Relaxed surfaces of YSi2 (I41/amd)

Miller indices refer to the conventional cell with roughly a = 4.0 Å, c = 14.6 Å. A slab's termination, or an adsorbate's site, needn't be the most stable one. Unless it was free, the lattice is the bulk crystal's, which may come from another functional.

A (105) slab (16 Si and 8 Y atoms), relaxed in RPBE:
24
Lattice="3.9616 0 0 -1.9808 12.4586 0 0 0 23.5702" pbc="T T F"
Si 0.99 10.74 7.686
Si 0.991 6.243 8.082
Si 0.992 3.826 8.211
Y -0.991 8.523 8.279
Si -0.991 11.68 8.621
Y 2.971 1.486 8.662
Si 0.99 7.351 10.18
Si 0.99 2.786 10.344
Y 2.972 5.093 10.302
Si 0.992 0.385 10.733
Y 0.989 10.476 10.916
Si -0.991 8.134 11.182
Si 0.991 3.909 12.389
Y 2.973 1.567 12.654
Si -0.992 11.658 12.837
Si -0.99 9.257 13.227
Y 0.99 6.95 13.268
Si 2.971 4.692 13.39
Si 0.991 0.363 14.949
Y 0.991 10.557 14.908
Y 0.991 3.52 15.291
Si -0.992 8.218 15.359
Si 2.971 5.801 15.489
Si 2.972 1.303 15.884

A (105) slab with O added as an adsorbate (1 O, 32 Si and 16 Y atoms), relaxed in RPBE with the first 26 atoms held:
49
Lattice="7.9232 0 0 -1.9808 12.4586 0 0 0 23.5702" pbc="T T F"
Si 0.99 10.74 6.436
Si 4.951 10.74 6.436
Si 0.991 6.243 6.832
Si 4.952 6.243 6.832
Si 0.992 3.826 6.961
Si 4.954 3.826 6.961
Y -0.991 8.523 7.029
Y 2.971 8.523 7.029
Y 2.971 1.486 7.412
Y 6.932 1.486 7.412
Si -0.991 11.68 7.371
Si 2.971 11.68 7.371
Si 0.99 7.351 8.93
Si 4.952 7.351 8.93
Si 0.99 2.786 9.094
Si 4.951 2.786 9.094
Y 2.972 5.093 9.052
Y 6.933 5.093 9.052
Si 0.992 0.385 9.483
Si 4.953 0.385 9.483
Y 0.989 10.476 9.666
Y 4.951 10.476 9.666
Si -0.991 8.134 9.932
Si 2.971 8.134 9.932
Si 0.991 3.909 11.139
Si 4.952 3.909 11.139
Y 2.969 1.561 11.38
Y 6.928 1.601 11.407
Si -0.987 11.667 11.577
Si 2.968 11.672 11.584
Y 0.986 6.96 12.004
Y 4.96 6.965 12.007
Si -0.995 9.264 11.973
Si 2.98 9.285 11.951
Si 2.97 4.661 12.172
Si 6.933 4.664 12.163
Si 1.004 0.437 13.625
Si 4.94 0.441 13.628
Y 4.956 10.612 13.639
Y 0.983 10.545 13.656
Si -0.992 8.217 14.102
Si 2.97 8.289 14.098
Y 1.1 3.516 14.161
Y 4.833 3.517 14.161
Si 6.934 5.775 14.246
Si 2.97 5.913 14.202
Si 6.933 1.299 14.608
Si 2.971 0.944 15.058
O 2.967 2.633 15.259

A (105) slab with O added as an adsorbate (1 O, 32 Si and 16 Y atoms), relaxed in RPBE with the first 26 atoms held:
49
Lattice="7.9232 0 0 -1.9808 12.4586 0 0 0 23.5702" pbc="T T F"
Si 0.99 10.74 6.436
Si 4.951 10.74 6.436
Si 0.991 6.243 6.832
Si 4.952 6.243 6.832
Si 0.992 3.826 6.961
Si 4.954 3.826 6.961
Y -0.991 8.523 7.029
Y 2.971 8.523 7.029
Y 2.971 1.486 7.412
Y 6.932 1.486 7.412
Si -0.991 11.68 7.371
Si 2.971 11.68 7.371
Si 0.99 7.351 8.93
Si 4.952 7.351 8.93
Si 0.99 2.786 9.094
Si 4.951 2.786 9.094
Y 2.972 5.093 9.052
Y 6.933 5.093 9.052
Si 0.992 0.385 9.483
Si 4.953 0.385 9.483
Y 0.989 10.476 9.666
Y 4.951 10.476 9.666
Si -0.991 8.134 9.932
Si 2.971 8.134 9.932
Si 0.991 3.909 11.139
Si 4.952 3.909 11.139
Y 2.971 1.593 11.403
Y 6.925 1.593 11.401
Si -0.994 11.699 11.593
Si 2.968 11.668 11.623
Y 0.989 6.964 11.988
Y 4.954 6.959 11.994
Si -0.986 9.268 11.963
Si 2.971 9.267 11.965
Si 2.968 4.72 12.119
Si 6.934 4.712 12.107
Si 4.955 0.35 13.754
Si 0.992 0.485 13.798
Y 0.922 10.54 13.764
Y 5.014 10.528 13.765
Y 4.943 3.58 14.038
Y 0.992 3.567 14.051
Si -0.992 8.155 14.08
Si 2.964 8.255 14.105
Si 6.949 5.801 14.213
Si 2.96 5.85 14.211
Si 3.025 1.459 14.582
Si 6.879 1.472 14.565
O -0.998 11.44 14.616

A (105) slab (32 Si and 16 Y atoms), relaxed in RPBE with the first 26 atoms held:
48
Lattice="7.9232 0 0 -1.9808 12.4586 0 0 0 23.5702" pbc="T T F"
Si 0.99 10.74 6.436
Si 4.951 10.74 6.436
Si 0.991 6.243 6.832
Si 4.952 6.243 6.832
Si 0.992 3.826 6.961
Si 4.954 3.826 6.961
Y -0.991 8.523 7.029
Y 2.971 8.523 7.029
Y 2.971 1.486 7.412
Y 6.932 1.486 7.412
Si -0.991 11.68 7.371
Si 2.971 11.68 7.371
Si 0.99 7.351 8.93
Si 4.952 7.351 8.93
Si 0.99 2.786 9.094
Si 4.951 2.786 9.094
Y 2.972 5.093 9.052
Y 6.933 5.093 9.052
Si 0.992 0.385 9.483
Si 4.953 0.385 9.483
Y 0.989 10.476 9.666
Y 4.951 10.476 9.666
Si -0.991 8.134 9.932
Si 2.971 8.134 9.932
Si 0.991 3.909 11.139
Si 4.952 3.909 11.139
Y 2.969 1.573 11.404
Y 6.93 1.573 11.405
Si -0.992 11.662 11.588
Si 2.97 11.662 11.588
Y 0.991 6.954 12.011
Y 4.952 6.955 12.012
Si -0.989 9.262 11.974
Si 2.971 9.262 11.974
Si 2.971 4.692 12.139
Si 6.932 4.692 12.139
Si 0.992 0.366 13.694
Si 4.953 0.366 13.694
Y 0.989 10.561 13.659
Y 4.95 10.561 13.657
Y 0.988 3.524 14.042
Y 4.95 3.523 14.042
Si -0.992 8.223 14.108
Si 2.969 8.223 14.108
Si 2.974 5.809 14.233
Si 6.935 5.809 14.233
Si 2.972 1.301 14.633
Si 6.934 1.303 14.632

A (105) slab with CO added as an adsorbate (1 C, 1 O, 32 Si and 16 Y atoms), relaxed in RPBE with the first 26 atoms held:
50
Lattice="7.9232 0 0 -1.9808 12.4586 0 0 0 23.5702" pbc="T T F"
Si 0.99 10.74 6.436
Si 4.951 10.74 6.436
Si 0.991 6.243 6.832
Si 4.952 6.243 6.832
Si 0.992 3.826 6.961
Si 4.954 3.826 6.961
Y -0.991 8.523 7.029
Y 2.971 8.523 7.029
Y 2.971 1.486 7.412
Y 6.932 1.486 7.412
Si -0.991 11.68 7.371
Si 2.971 11.68 7.371
Si 0.99 7.351 8.93
Si 4.952 7.351 8.93
Si 0.99 2.786 9.094
Si 4.951 2.786 9.094
Y 2.972 5.093 9.052
Y 6.933 5.093 9.052
Si 0.992 0.385 9.483
Si 4.953 0.385 9.483
Y 0.989 10.476 9.666
Y 4.951 10.476 9.666
Si -0.991 8.134 9.932
Si 2.971 8.134 9.932
Si 0.991 3.909 11.139
Si 4.952 3.909 11.139
Y 2.968 1.569 11.406
Y 6.93 1.575 11.403
Si -0.993 11.662 11.594
Si 2.969 11.66 11.594
Y 0.991 6.947 12.003
Y 4.953 6.954 12.015
Si -0.99 9.26 11.978
Si 2.972 9.26 11.979
Si 2.971 4.687 12.14
Si 6.932 4.688 12.139
Si 0.992 0.375 13.691
Si 4.954 0.374 13.691
Y 0.989 10.561 13.662
Y 4.951 10.551 13.706
Y 0.989 3.523 14.044
Y 4.949 3.525 14.045
Si -0.96 8.21 14.104
Si 2.936 8.212 14.105
Si 2.975 5.804 14.235
Si 6.938 5.802 14.235
Si 2.972 1.301 14.637
Si 6.933 1.318 14.626
C 4.942 10.108 16.19
O 4.938 9.882 17.314

A (105) slab with H added as an adsorbate (1 H, 32 Si and 16 Y atoms), relaxed in RPBE with the first 26 atoms held:
49
Lattice="7.9232 0 0 -1.9808 12.4586 0 0 0 23.5702" pbc="T T F"
Si 0.99 10.74 6.436
Si 4.951 10.74 6.436
Si 0.991 6.243 6.832
Si 4.952 6.243 6.832
Si 0.992 3.826 6.961
Si 4.954 3.826 6.961
Y -0.991 8.523 7.029
Y 2.971 8.523 7.029
Y 2.971 1.486 7.412
Y 6.932 1.486 7.412
Si -0.991 11.68 7.371
Si 2.971 11.68 7.371
Si 0.99 7.351 8.93
Si 4.952 7.351 8.93
Si 0.99 2.786 9.094
Si 4.951 2.786 9.094
Y 2.972 5.093 9.052
Y 6.933 5.093 9.052
Si 0.992 0.385 9.483
Si 4.953 0.385 9.483
Y 0.989 10.476 9.666
Y 4.951 10.476 9.666
Si -0.991 8.134 9.932
Si 2.971 8.134 9.932
Si 0.991 3.909 11.139
Si 4.952 3.909 11.139
Y 2.969 1.576 11.363
Y 6.932 1.585 11.431
Si -0.981 11.666 11.59
Si 2.958 11.664 11.592
Y 0.996 6.942 12.01
Y 4.948 6.947 12.012
Si -0.985 9.266 11.968
Si 2.971 9.262 11.97
Si 6.932 4.689 12.138
Si 2.971 4.662 12.16
Y 0.988 10.557 13.647
Y 4.954 10.569 13.647
Si 0.972 0.409 13.664
Si 4.978 0.413 13.663
Y 4.96 3.54 14.047
Y 0.979 3.539 14.05
Si -0.986 8.234 14.104
Si 2.966 8.234 14.109
Si 2.972 5.82 14.232
Si 6.94 5.818 14.224
Si 2.975 1.308 14.746
Si 6.936 1.333 14.656
H 2.98 0.389 15.964

A (105) slab with H added as an adsorbate (1 H, 32 Si and 16 Y atoms), relaxed in RPBE with the first 26 atoms held:
49
Lattice="7.9232 0 0 -1.9808 12.4586 0 0 0 23.5702" pbc="T T F"
Si 0.99 10.74 6.436
Si 4.951 10.74 6.436
Si 0.991 6.243 6.832
Si 4.952 6.243 6.832
Si 0.992 3.826 6.961
Si 4.954 3.826 6.961
Y -0.991 8.523 7.029
Y 2.971 8.523 7.029
Y 2.971 1.486 7.412
Y 6.932 1.486 7.412
Si -0.991 11.68 7.371
Si 2.971 11.68 7.371
Si 0.99 7.351 8.93
Si 4.952 7.351 8.93
Si 0.99 2.786 9.094
Si 4.951 2.786 9.094
Y 2.972 5.093 9.052
Y 6.933 5.093 9.052
Si 0.992 0.385 9.483
Si 4.953 0.385 9.483
Y 0.989 10.476 9.666
Y 4.951 10.476 9.666
Si -0.991 8.134 9.932
Si 2.971 8.134 9.932
Si 0.991 3.909 11.139
Si 4.952 3.909 11.139
Y 2.966 1.584 11.402
Y 6.937 1.58 11.41
Si -0.992 11.655 11.583
Si 2.967 11.699 11.584
Si 3.014 9.299 11.949
Y 4.951 6.924 11.969
Y 0.997 6.957 12.028
Si -0.984 9.258 11.977
Si 2.971 4.69 12.144
Si 6.934 4.695 12.141
Y 1.001 10.553 13.645
Si 1.006 0.383 13.675
Si 4.958 0.383 13.695
Y 4.951 10.585 13.663
Y 0.989 3.522 14.044
Y 4.959 3.514 14.037
Si -1.118 8.213 14.112
Si 6.94 5.806 14.242
Si 3.111 8.206 14.153
H 1.471 8.346 14.162
Si 3.013 5.759 14.266
Si 2.979 1.298 14.654
Si 6.95 1.288 14.651

A (105) slab with OH added as an adsorbate (1 H, 1 O, 32 Si and 16 Y atoms), relaxed in RPBE with the first 26 atoms held:
50
Lattice="7.9232 0 0 -1.9808 12.4586 0 0 0 23.5702" pbc="T T F"
Si 0.99 10.74 6.436
Si 4.951 10.74 6.436
Si 0.991 6.243 6.832
Si 4.952 6.243 6.832
Si 0.992 3.826 6.961
Si 4.954 3.826 6.961
Y -0.991 8.523 7.029
Y 2.971 8.523 7.029
Y 2.971 1.486 7.412
Y 6.932 1.486 7.412
Si -0.991 11.68 7.371
Si 2.971 11.68 7.371
Si 0.99 7.351 8.93
Si 4.952 7.351 8.93
Si 0.99 2.786 9.094
Si 4.951 2.786 9.094
Y 2.972 5.093 9.052
Y 6.933 5.093 9.052
Si 0.992 0.385 9.483
Si 4.953 0.385 9.483
Y 0.989 10.476 9.666
Y 4.951 10.476 9.666
Si -0.991 8.134 9.932
Si 2.971 8.134 9.932
Si 0.991 3.909 11.139
Si 4.952 3.909 11.139
Y 2.965 1.587 11.379
Y 6.931 1.56 11.405
Si -0.962 11.657 11.591
Si 2.932 11.656 11.594
Y 0.988 6.951 12.027
Y 4.952 6.958 11.983
Si -0.925 9.269 11.997
Si 2.904 9.268 11.996
Si 2.972 4.692 12.126
Si 6.929 4.688 12.129
Si 1.009 0.349 13.691
Si 4.933 0.349 13.694
Y 4.949 10.558 13.652
Y 0.986 3.526 14.039
Y 4.952 3.511 14.034
Si -1.085 8.179 14.095
Si 3.056 8.179 14.094
Si 2.982 5.786 14.225
Si 6.924 5.787 14.226
Y 0.987 10.462 14.308
Si 6.933 1.295 14.603
Si 2.968 1.36 14.581
O 0.993 10.421 16.311
H 0.988 10.291 17.265

A (105) slab with OH added as an adsorbate (1 H, 1 O, 32 Si and 16 Y atoms), relaxed in RPBE with the first 26 atoms held:
50
Lattice="7.9232 0 0 -1.9808 12.4586 0 0 0 23.5702" pbc="T T F"
Si 0.99 10.74 6.436
Si 4.951 10.74 6.436
Si 0.991 6.243 6.832
Si 4.952 6.243 6.832
Si 0.992 3.826 6.961
Si 4.954 3.826 6.961
Y -0.991 8.523 7.029
Y 2.971 8.523 7.029
Y 2.971 1.486 7.412
Y 6.932 1.486 7.412
Si -0.991 11.68 7.371
Si 2.971 11.68 7.371
Si 0.99 7.351 8.93
Si 4.952 7.351 8.93
Si 0.99 2.786 9.094
Si 4.951 2.786 9.094
Y 2.972 5.093 9.052
Y 6.933 5.093 9.052
Si 0.992 0.385 9.483
Si 4.953 0.385 9.483
Y 0.989 10.476 9.666
Y 4.951 10.476 9.666
Si -0.991 8.134 9.932
Si 2.971 8.134 9.932
Si 0.991 3.909 11.139
Si 4.952 3.909 11.139
Y 2.972 1.582 11.36
Y 6.925 1.587 11.358
Si -0.993 11.597 11.611
Si 2.969 11.633 11.606
Y 0.992 6.933 12.006
Y 4.95 6.927 12.001
Si -0.993 9.204 12.028
Si 2.973 9.253 12.023
Si 2.971 4.674 12.14
Si 6.932 4.655 12.12
Si 0.99 0.621 13.427
Si 4.951 0.335 13.675
Y 0.809 10.552 13.931
Y 5.126 10.556 13.926
Y 0.999 3.539 14.045
Y 4.94 3.47 14.03
Si -0.999 8.039 14.085
Si 2.972 8.22 14.146
Si 6.911 5.704 14.23
Si 2.984 5.794 14.226
Si 2.953 1.26 14.624
Si 6.948 1.265 14.617
O -0.994 10.731 15.407
H -0.992 11.583 15.88
